Relaxed surfaces of La2PtSe (Cmcm)

Miller indices refer to the conventional cell with roughly a = 4.1 Å, b = 23.7 Å, c = 4.5 Å. A slab's termination, or an adsorbate's site, needn't be the most stable one. Unless it was free, the lattice is the bulk crystal's, which may come from another functional.

A (010) slab (4 La, 2 Pt and 2 Se atoms), relaxed in r2SCAN:
8
Lattice="4.0791 0 0 0 4.4902 0 0 0 24.6274" pbc="T T F"
Se 0 1.123 7.722
La 2.04 3.368 8.178
La 0 1.123 10.888
Pt 2.04 3.368 11.135
Pt 2.04 1.123 13.492
La 0 3.368 13.74
La 2.04 1.123 16.45
Se 0 3.368 16.905
